Relaxed structures: Fm-3m Pt(110) on Fm-3m Li2S(111)

5 cells of Pt(110) on 4 of Li2S(111), with [001] along [10-1]; the film is strained by +1.7% and −0.4% in the plane and −0.6% along its normal. The learned potential PET-MAD placed the film on the substrate, for up to three pairs of terminations. DFT then relaxed up to 6 Å on each side of the interface, with the rest of the substrate held and the rest of the film rigid, and the same atoms of each slab alone.

The interface (Li48Pt45S24), relaxed in r2SCAN+rVV10:
117
Lattice="4.0021 0 0 0 13.8636 0 0 0 43.2" pbc="T T F"
Li 0.004 0.002 6.52
Li 2.005 3.468 6.52
Li 0.004 6.934 6.52
Li 2.005 10.399 6.52
S 2.005 1.157 7.181
S 0.004 4.623 7.181
S 2.005 8.089 7.181
S 0.004 11.555 7.181
Li 0.004 2.313 8.026
Li 2.005 5.779 8.026
Li 0.004 9.245 8.026
Li 2.005 12.711 8.026
Li 2.002 1.155 9.637
Li 0.001 4.621 9.637
Li 2.002 8.086 9.637
Li 0.001 11.553 9.637
S 0.001 2.311 10.465
S 2.002 5.777 10.465
S 0.001 9.242 10.465
S 2.002 12.708 10.465
Li 0 0 11.265
Li 2.001 3.466 11.265
Li 0 6.932 11.265
Li 2.001 10.398 11.265
Li 0 2.311 12.899
Li 2.001 5.777 12.899
Li 0 9.242 12.899
Li 2.001 12.708 12.899
S 0 0 13.716
S 2.001 3.466 13.716
S 0 6.932 13.716
S 2.001 10.398 13.716
Li 2.001 1.155 14.533
Li 0 4.621 14.533
Li 2.001 8.087 14.533
Li 0 11.553 14.533
Li 0 0 16.166
Li 2.001 3.466 16.166
Li 0 6.932 16.166
Li 2.001 10.398 16.166
S 2.001 1.155 16.983
S 0 4.621 16.983
S 2.001 8.087 16.983
S 0 11.553 16.983
Li 0 2.311 17.8
Li 2.001 5.777 17.8
Li 0 9.242 17.8
Li 2.001 12.708 17.8
Li 2.001 1.155 19.434
Li 0 4.621 19.434
Li 2.001 8.087 19.434
Li 0 11.553 19.434
S 3.965 2.312 20.204
S 2.033 5.769 20.242
S 2.022 12.715 20.236
S 3.978 9.246 20.331
Li 0.037 0.01 21.017
Li 1.938 3.446 21
Li 0.06 6.935 21.091
Li 1.958 10.416 21.138
Li 3.939 2.321 22.598
Li 2.051 5.668 22.66
Li 1.98 12.788 22.655
Li 0.003 9.37 22.962
S 1.794 3.387 23.446
S 0.15 0.104 23.451
S 0.228 6.768 23.553
S 1.891 10.519 23.642
Li 3.452 4.58 24.444
Li 2.422 7.898 24.402
Li 2.66 1.466 24.527
Li 3.252 12.161 24.608
Pt 0.903 0.244 25.786
Pt 1.043 3.137 25.796
Pt 0.973 6.005 25.813
Pt 1.133 11.306 25.844
Pt 0.892 8.687 26.076
Pt 2.985 1.711 27.098
Pt 2.991 4.518 27.08
Pt 2.991 12.786 27.148
Pt 2.948 7.272 27.195
Pt 2.988 10.028 27.262
Pt 0.979 0.334 28.484
Pt 0.974 3.087 28.478
Pt 0.973 5.839 28.512
Pt 0.982 11.431 28.543
Pt 0.965 8.623 28.695
Pt 2.973 1.696 29.906
Pt 2.975 4.441 29.904
Pt 2.975 12.813 29.926
Pt 2.969 7.202 29.952
Pt 2.976 10.041 29.974
Pt 0.972 0.306 31.311
Pt 0.972 3.079 31.311
Pt 0.972 5.852 31.311
Pt 0.972 8.624 31.311
Pt 0.972 11.397 31.311
Pt 2.974 1.692 32.664
Pt 2.974 4.464 32.664
Pt 2.974 7.237 32.664
Pt 2.974 10.01 32.664
Pt 2.974 12.783 32.664
Pt 0.975 0.305 34.028
Pt 0.975 3.078 34.028
Pt 0.975 5.85 34.028
Pt 0.975 8.623 34.028
Pt 0.975 11.396 34.028
Pt 2.98 1.688 35.537
Pt 2.98 4.461 35.537
Pt 2.98 7.234 35.537
Pt 2.98 10.007 35.537
Pt 2.98 12.779 35.537
Pt 0.981 0.3 36.679
Pt 0.981 3.073 36.679
Pt 0.981 5.846 36.679
Pt 0.981 8.618 36.679
Pt 0.981 11.391 36.679

The strained slab of Fm-3m Pt(110) alone (Pt45), relaxed in r2SCAN+rVV10:
45
Lattice="4.0021 0 0 0 13.8636 0 0 0 24" pbc="T T F"
Pt 0.98 0.335 6.659
Pt 0.98 3.108 6.658
Pt 0.98 5.88 6.659
Pt 0.98 8.653 6.658
Pt 0.98 11.426 6.659
Pt 2.981 1.718 7.786
Pt 2.981 4.491 7.786
Pt 2.981 7.264 7.786
Pt 2.981 10.036 7.785
Pt 2.981 12.809 7.786
Pt 0.978 0.324 9.297
Pt 0.978 3.097 9.297
Pt 0.978 5.869 9.297
Pt 0.978 8.642 9.297
Pt 0.978 11.415 9.297
Pt 2.978 1.708 10.622
Pt 2.978 4.481 10.622
Pt 2.978 7.253 10.622
Pt 2.978 10.026 10.622
Pt 2.978 12.799 10.622
Pt 0.977 0.322 12.007
Pt 0.977 3.095 12.007
Pt 0.977 5.867 12.007
Pt 0.977 8.64 12.007
Pt 0.977 11.413 12.007
Pt 2.979 1.707 13.36
Pt 2.979 4.48 13.36
Pt 2.979 7.253 13.36
Pt 2.979 10.026 13.36
Pt 2.979 12.798 13.36
Pt 0.98 0.32 14.724
Pt 0.98 3.093 14.724
Pt 0.98 5.866 14.724
Pt 0.98 8.639 14.724
Pt 0.98 11.411 14.724
Pt 2.985 1.704 16.233
Pt 2.985 4.477 16.233
Pt 2.985 7.249 16.233
Pt 2.985 10.022 16.233
Pt 2.985 12.795 16.233
Pt 0.986 0.316 17.376
Pt 0.986 3.089 17.376
Pt 0.986 5.861 17.376
Pt 0.986 8.634 17.376
Pt 0.986 11.407 17.376
